Relaxed structures: P-4m2 Si3Ge(112) [diamond structure (110)] on Cc Cu2SnS3(010)

2 cells of Si3Ge(112) on 2 of Cu2SnS3(010), with [11-1] along [101]; the film is strained by −1.0% and −1.6% in the plane and +0.8% along its normal. The learned potential PET-MAD placed the film on the substrate, for up to three pairs of terminations. DFT then relaxed up to 6 Å on each side of the interface, with the rest of the substrate held and the rest of the film rigid, and the same atoms of each slab alone.

The interface (Cu32Ge24H8S48Si72Sn16), relaxed in r2SCAN+rVV10:
200
Lattice="-4.3878 6.2501 0 -8.8374 -6.2501 0 0 0 60.48" pbc="T T F"
S -8.677 -3.862 7.408
S -10.974 -0.594 7.352
S -4.362 -0.594 7.352
S -6.452 2.388 7.408
Sn -10.728 -2.849 8.029
Sn -4.116 -2.849 8.029
Cu -8.486 -5.966 8.084
Cu -6.261 0.284 8.084
S -7.777 -0.799 9.323
S -1.165 -0.799 9.323
Cu -9.973 -0.039 9.347
Cu -3.36 -0.039 9.347
Cu -7.728 -3.109 9.354
Cu -5.503 3.141 9.354
S -9.98 2.287 9.552
S -3.368 2.287 9.552
Sn -13.149 -0.056 11.233
Sn -6.536 -0.056 11.233
S -8.857 -3.797 11.275
Cu -11.063 -3.06 11.33
Cu -4.45 -3.06 11.33
S -10.859 -0.774 11.34
S -4.247 -0.774 11.34
S -6.633 2.453 11.275
Cu -9.942 0.071 13.236
Cu -3.33 0.071 13.236
S -7.745 -0.661 13.335
S -1.133 -0.66 13.335
S -9.742 2.352 13.274
S -3.13 2.352 13.274
Sn -7.642 -3.162 13.37
Sn -5.417 3.088 13.37
S -11.055 -0.787 15.038
S -4.442 -0.787 15.038
Cu -8.784 -6.192 15.182
Cu -10.978 -3.067 15.153
Cu -4.365 -3.067 15.153
Cu -6.559 0.058 15.182
S -8.861 -3.912 15.297
S -6.636 2.338 15.297
S -5.551 -3.786 17
Sn -9.836 -0.037 16.965
Sn -3.223 -0.037 16.965
S -3.326 2.465 17
Cu -7.748 -3.054 17.099
S -7.548 -0.773 17.061
Cu -5.523 3.196 17.099
S -5.324 5.477 17.061
Cu -8.861 -6.179 18.969
S -8.661 -3.898 19.007
Cu -6.636 0.071 18.969
S -6.436 2.352 19.007
Sn -10.948 -3.162 19.103
S -11.052 -0.66 19.068
S -4.439 -0.661 19.068
Sn -8.724 3.088 19.103
S -7.748 -0.787 20.771
S -1.136 -0.787 20.771
Cu -7.671 -3.067 20.886
Cu -9.865 0.058 20.915
Cu -3.253 0.058 20.915
Cu -5.447 3.183 20.886
S -5.554 -3.912 21.03
S -3.33 2.338 21.03
S -8.858 -3.785 22.733
Sn -13.142 -0.037 22.697
Sn -6.53 -0.037 22.697
S -6.633 2.465 22.733
Cu -11.054 -3.054 22.832
Cu -4.442 -3.054 22.832
S -10.855 -0.773 22.794
S -4.242 -0.773 22.794
Cu -9.911 0.088 24.683
Cu -3.303 0.086 24.686
Sn -7.627 -3.168 24.816
S -7.747 -0.662 24.813
S -1.137 -0.662 24.81
S -9.725 2.355 24.751
S -3.113 2.353 24.751
Sn -5.402 3.082 24.82
S -11.05 -0.772 26.47
S -4.435 -0.774 26.478
Cu -4.381 -3.051 26.65
Cu -8.782 -6.184 26.668
S -8.871 -3.899 26.729
Cu -10.993 -3.048 26.652
Cu -6.548 0.08 26.661
S -6.646 2.359 26.737
S -5.548 -3.817 28.498
Cu -7.742 -3.101 28.525
S -7.682 -0.793 28.49
Sn -10.094 -0.082 28.549
Sn -3.464 -0.052 28.543
S -3.345 2.46 28.493
S -5.448 5.431 28.496
Cu -5.582 3.096 28.605
Ge -8.988 -3.956 30.301
Si -6.758 2.251 30.335
Si -6.954 -0.067 30.472
Si -0.293 -0.063 30.454
Si -8.987 2.892 30.46
Si -2.428 2.909 30.475
Si -11.381 -1.004 30.588
Ge -4.778 -0.997 30.587
Ge -5.859 -4.073 32.376
Si -8.108 -3.326 32.413
Si -8.032 -0.99 32.38
Ge -1.413 -0.983 32.37
Si -10.223 -0.193 32.45
Si -3.629 2.167 32.383
Si -5.846 2.894 32.382
Si -3.633 -0.167 32.488
Si -6.939 -0.201 34.327
Si -2.511 2.911 34.33
Si -9.139 -4.09 34.371
Si -4.765 -3.311 34.368
Ge -11.354 -0.971 34.385
Si -4.736 -0.974 34.389
Si -0.355 -0.176 34.366
Ge -6.918 2.167 34.369
Si -5.837 -4.094 36.322
Si -8.039 -3.333 36.3
Ge -8.034 -0.965 36.315
Si -1.418 -0.969 36.322
Si -10.265 -0.181 36.338
Si -3.62 -0.207 36.3
Ge -3.615 2.16 36.315
Si -5.846 2.944 36.338
Ge -9.151 -4.083 38.27
Si -4.738 -3.325 38.255
Si -11.342 -0.962 38.276
Ge -4.732 -0.958 38.27
Si -6.964 -0.174 38.292
Si -0.319 -0.2 38.255
Si -6.923 2.164 38.276
Si -2.545 2.951 38.292
Ge -5.85 -4.076 40.224
Si -8.081 -3.292 40.246
Si -8.041 -0.954 40.23
Ge -1.431 -0.951 40.224
Si -10.243 -0.193 40.209
Si -3.662 -0.167 40.246
Si -3.622 2.171 40.23
Si -5.824 2.932 40.209
Si -9.158 -4.072 42.184
Si -4.78 -3.284 42.2
Ge -11.355 -0.943 42.178
Si -4.739 -0.947 42.184
Si -6.942 -0.186 42.163
Si -0.361 -0.159 42.2
Ge -6.937 2.182 42.178
Si -2.523 2.939 42.163
Si -5.857 -4.065 44.138
Si -8.06 -3.303 44.117
Ge -8.054 -0.936 44.132
Si -1.438 -0.94 44.138
Si -3.641 -0.178 44.117
Ge -3.635 2.189 44.132
Si -10.285 -0.152 44.154
Si -5.867 2.973 44.154
Ge -9.172 -4.054 46.086
Si -4.758 -3.296 46.071
Si -11.362 -0.932 46.092
Ge -4.753 -0.929 46.086
Si -0.34 -0.171 46.071
Si -6.984 -0.145 46.108
Si -6.944 2.193 46.092
Si -2.565 2.98 46.108
Ge -5.865 -4.058 48.038
Si -8.061 -0.93 48.036
Ge -1.446 -0.933 48.038
Si -10.264 -0.18 48.02
Si -3.643 2.195 48.036
Si -5.846 2.945 48.02
Si -8.093 -3.26 48.058
Si -3.674 -0.135 48.058
Si -9.178 -4.052 49.976
Si -4.785 -3.258 50.004
Ge -11.36 -0.928 49.999
Si -4.76 -0.927 49.976
Si -6.965 -0.178 49.971
Si -0.367 -0.133 50.004
Ge -6.942 2.197 49.999
Si -2.546 2.947 49.971
Si -5.884 -4.044 51.914
Si -8.089 -3.31 51.911
Ge -8.066 -0.951 51.928
Si -1.466 -0.919 51.914
Si -3.67 -0.185 51.911
Si -10.266 -0.117 51.947
Ge -3.647 2.174 51.928
Si -5.847 3.009 51.947
H -8.816 -3.821 53.111
H -5.18 -3.52 53.123
H -4.397 -0.696 53.111
H -11.01 -0.631 53.135
H -0.761 -0.395 53.123
H -6.591 2.494 53.135
H -7.285 -0.446 53.152
H -2.866 2.679 53.152

The strained slab of P-4m2 Si3Ge(112) [diamond structure (110)] alone (Ge24H8Si72), relaxed in r2SCAN+rVV10:
104
Lattice="-4.3878 6.2501 0 -8.8374 -6.2501 0 0 0 38.4" pbc="T T F"
Ge -8.905 -3.86 7.65
Ge -4.462 -0.773 7.638
Si -6.758 2.224 7.87
Si -11.261 -0.911 7.984
Si -8.844 -6.079 8.543
Si -4.359 -3.006 8.513
Si -6.538 -0.001 8.545
Si -10.99 -3.137 8.571
Si -10.18 -0.163 9.94
Si -5.808 2.95 9.921
Ge -5.846 -4.042 10.014
Si -8.122 -3.331 9.969
Si -8.001 -0.991 10.049
Ge -1.469 -0.92 10.015
Si -3.753 -0.215 9.969
Si -3.623 2.124 10.05
Ge -11.309 -0.929 11.932
Ge -6.898 2.195 11.937
Si -9.138 -4.083 11.965
Si -4.76 -3.295 12.021
Si -4.731 -0.962 11.976
Si -6.926 -0.185 11.989
Si -0.339 -0.168 12.009
Si -2.505 2.938 11.974
Si -5.845 -4.09 13.94
Si -8.048 -3.328 13.919
Ge -8.042 -0.961 13.934
Si -1.426 -0.965 13.94
Si -3.629 -0.203 13.919
Ge -3.624 2.164 13.934
Si -10.274 -0.177 13.956
Si -5.855 2.948 13.956
Ge -9.16 -4.079 15.888
Si -4.747 -3.321 15.873
Si -11.35 -0.957 15.895
Ge -4.741 -0.954 15.888
Si -6.972 -0.17 15.911
Si -0.328 -0.196 15.873
Si -6.932 2.168 15.895
Si -2.554 2.955 15.911
Ge -5.859 -4.071 17.843
Si -8.049 -0.95 17.849
Ge -1.44 -0.946 17.843
Si -10.252 -0.188 17.827
Si -3.631 2.175 17.849
Si -5.833 2.937 17.827
Si -8.09 -3.287 17.865
Si -3.671 -0.162 17.865
Si -9.167 -4.068 19.803
Si -4.789 -3.28 19.819
Ge -11.364 -0.939 19.797
Si -4.748 -0.943 19.803
Si -6.951 -0.181 19.782
Si -0.37 -0.155 19.819
Ge -6.945 2.186 19.797
Si -2.532 2.944 19.782
Si -8.068 -3.299 21.736
Si -3.65 -0.174 21.736
Si -5.866 -4.06 21.757
Ge -8.063 -0.932 21.751
Si -1.447 -0.935 21.757
Si -10.294 -0.148 21.773
Ge -3.644 2.193 21.751
Si -5.875 2.977 21.773
Ge -9.18 -4.05 23.705
Si -4.767 -3.292 23.69
Si -11.371 -0.928 23.711
Ge -4.762 -0.924 23.705
Si -0.348 -0.167 23.69
Si -6.993 -0.14 23.727
Si -6.952 2.197 23.711
Si -2.574 2.985 23.727
Si -10.273 -0.176 25.639
Si -5.854 2.949 25.639
Ge -5.874 -4.054 25.656
Si -8.101 -3.256 25.677
Si -8.07 -0.925 25.655
Ge -1.455 -0.929 25.656
Si -3.683 -0.131 25.677
Si -3.651 2.2 25.655
Si -9.187 -4.048 27.595
Si -4.794 -3.253 27.622
Ge -11.369 -0.923 27.617
Si -4.769 -0.923 27.595
Si -6.974 -0.174 27.59
Si -0.375 -0.128 27.622
Ge -6.95 2.202 27.617
Si -2.555 2.951 27.59
Si -5.893 -4.04 29.533
Si -8.097 -3.306 29.529
Ge -8.075 -0.947 29.547
Si -1.474 -0.915 29.533
Si -3.679 -0.181 29.529
Ge -3.656 2.178 29.547
Si -10.275 -0.112 29.566
Si -5.856 3.013 29.566
H -8.824 -3.817 30.73
H -5.189 -3.516 30.742
H -4.405 -0.692 30.73
H -0.77 -0.391 30.742
H -11.019 -0.626 30.754
H -7.293 -0.442 30.77
H -6.6 2.499 30.754
H -2.875 2.683 30.77

The interface (Cu32Ge24H8S48Si72Sn16), relaxed in r2SCAN+rVV10:
200
Lattice="-4.3878 6.2501 0 -8.8374 -6.2501 0 0 0 61.44" pbc="T T F"
S -7.597 -0.4 6.977
S -0.985 -0.4 6.977
Cu -9.453 -0.398 7.963
Cu -2.84 -0.398 7.963
Sn -8.854 -6.187 9.057
Sn -6.629 0.063 9.057
S -8.769 -3.705 9.209
S -6.544 2.545 9.209
S -10.976 -0.795 9.376
S -4.363 -0.795 9.376
Cu -10.746 -2.948 9.865
Cu -8.521 3.302 9.865
Cu -9.883 -0.013 11.23
Cu -3.27 -0.013 11.23
Sn -7.655 -3.153 11.336
S -7.689 -0.648 11.273
S -1.076 -0.648 11.273
S -9.787 2.267 11.317
S -3.174 2.267 11.317
Sn -5.431 3.097 11.336
S -11.055 -0.787 13.017
S -4.442 -0.787 13.017
Cu -10.978 -3.067 13.132
Cu -4.365 -3.067 13.132
Cu -8.784 -6.192 13.161
Cu -6.559 0.058 13.161
S -8.861 -3.912 13.276
S -6.636 2.338 13.276
Sn -9.836 -0.037 14.944
Sn -3.223 -0.037 14.944
S -5.551 -3.786 14.979
S -7.548 -0.773 15.04
S -3.326 2.465 14.979
S -5.324 5.477 15.04
Cu -7.748 -3.054 15.078
Cu -5.523 3.196 15.078
Cu -8.861 -6.179 16.948
Cu -6.636 0.071 16.948
S -8.661 -3.898 16.986
S -11.052 -0.66 17.047
S -4.439 -0.661 17.047
S -6.436 2.352 16.986
Sn -10.948 -3.162 17.082
Sn -8.724 3.088 17.082
S -7.748 -0.787 18.75
S -1.136 -0.787 18.75
Cu -7.671 -3.067 18.865
Cu -9.865 0.058 18.894
Cu -3.253 0.058 18.894
Cu -5.447 3.183 18.865
S -5.554 -3.912 19.009
S -3.33 2.338 19.009
S -8.858 -3.785 20.712
Sn -13.142 -0.037 20.677
Sn -6.53 -0.037 20.677
S -6.633 2.465 20.712
Cu -11.054 -3.054 20.811
Cu -4.442 -3.054 20.811
S -10.855 -0.773 20.773
S -4.242 -0.773 20.773
Cu -9.942 0.071 22.681
Cu -3.33 0.071 22.681
S -9.742 2.352 22.719
S -3.13 2.352 22.719
Sn -7.642 -3.162 22.815
S -7.745 -0.661 22.78
S -1.133 -0.66 22.78
Sn -5.417 3.088 22.815
S -11.055 -0.787 24.483
S -4.442 -0.787 24.483
Cu -8.784 -6.192 24.627
Cu -10.978 -3.067 24.598
Cu -4.365 -3.067 24.598
Cu -6.559 0.058 24.627
S -8.888 -3.927 24.729
S -6.639 2.342 24.747
S -5.656 -3.814 26.302
S -7.775 -0.734 26.429
Cu -7.809 -2.997 26.546
Sn -3.196 -0.107 26.463
S -3.304 2.44 26.459
Cu -5.466 3.192 26.531
S -5.232 5.46 26.581
Sn -10.223 -0.15 26.701
Cu -6.441 0.207 27.912
Cu -12.665 -0.032 28.242
Sn -8.855 3.025 28.323
S -8.694 -4.002 28.388
S -6.516 2.376 28.403
S -4.525 -0.779 28.506
Sn -2.188 2.916 28.652
S -11.074 -1.057 29.593
S -10.224 1.964 30.075
S -3.702 1.769 30.215
Cu -5.639 3.284 30.324
Cu -7.887 -3.128 30.363
Si -7.179 -0.98 31.347
Si -5.094 5.281 31.553
Si -9.182 -4.77 31.684
Ge -6.896 1.524 31.67
Ge -11.642 -1.544 31.851
Si -9.075 2.441 31.865
Si -2.489 2.361 31.924
Si -5.096 -1.562 32.153
Si -8.145 -3.965 33.648
Ge -8.04 -1.565 33.617
Si -10.29 -0.728 33.66
Si -10.299 1.6 33.726
Si -5.986 2.346 33.742
Si -5.898 4.701 33.699
Si -3.696 -0.729 33.786
Ge -3.729 1.627 33.817
Si -11.379 -1.508 35.648
Si -4.782 5.456 35.639
Ge -9.196 -4.672 35.681
Ge -4.835 -1.542 35.725
Si -7.065 -0.769 35.669
Si -6.994 1.568 35.705
Si -9.194 2.343 35.664
Si -2.579 2.403 35.73
Si -8.094 -1.541 37.644
Si -10.297 -0.78 37.622
Ge -10.291 1.587 37.638
Si -3.676 1.584 37.644
Si -5.878 2.345 37.622
Ge -5.873 4.713 37.638
Si -8.135 -3.878 37.66
Si -3.716 -0.754 37.66
Si -9.212 -4.659 39.598
Ge -11.409 -1.53 39.592
Si -4.793 -1.534 39.598
Si -6.996 -0.772 39.577
Ge -6.99 1.595 39.592
Si -9.222 2.379 39.614
Si -2.577 2.353 39.577
Si -4.803 5.504 39.614
Si -8.113 -3.89 41.531
Ge -8.108 -1.523 41.546
Si -3.695 -0.765 41.531
Ge -3.689 1.602 41.546
Si -10.339 -0.739 41.568
Si -10.299 1.599 41.552
Si -5.92 2.386 41.568
Si -5.88 4.724 41.552
Ge -9.225 -4.641 43.5
Si -11.416 -1.519 43.506
Ge -4.807 -1.516 43.5
Si -7.038 -0.731 43.522
Si -6.997 1.606 43.506
Si -9.2 2.367 43.485
Si -2.619 2.393 43.522
Si -4.781 5.492 43.485
Si -10.318 -0.75 45.439
Si -5.899 2.375 45.439
Si -8.155 -3.849 45.476
Si -8.115 -1.512 45.46
Si -3.737 -0.724 45.476
Ge -10.312 1.617 45.454
Si -3.696 1.613 45.46
Ge -5.893 4.742 45.454
Si -9.232 -4.63 47.414
Ge -11.43 -1.501 47.408
Si -4.814 -1.504 47.414
Si -7.016 -0.743 47.393
Ge -7.011 1.624 47.408
Si -9.242 2.408 47.43
Si -2.598 2.382 47.393
Si -4.823 5.533 47.43
Si -8.134 -3.877 49.342
Si -3.716 -0.752 49.342
Ge -8.123 -1.505 49.36
Si -10.35 -0.707 49.38
Si -10.319 1.623 49.358
Ge -3.704 1.62 49.36
Si -5.932 2.418 49.38
Si -5.901 4.748 49.358
Ge -9.23 -4.625 51.321
Si -11.436 -1.499 51.298
Ge -4.812 -1.5 51.321
Si -7.043 -0.705 51.326
Si -7.018 1.626 51.298
Si -9.223 2.375 51.293
Si -2.625 2.42 51.326
Si -4.804 5.5 51.293
Si -8.142 -1.491 53.236
Si -10.347 -0.757 53.233
Si -3.723 1.634 53.236
Si -5.928 2.368 53.233
Si -8.136 -3.814 53.269
Si -3.718 -0.689 53.269
Ge -10.324 1.602 53.25
Ge -5.905 4.727 53.25
H -11.073 -1.268 54.434
H -7.438 -0.967 54.445
H -6.655 1.857 54.434
H -3.019 2.158 54.445
H -8.88 -4.328 54.457
H -4.461 -1.203 54.457
H -9.543 2.107 54.474
H -5.124 5.232 54.474
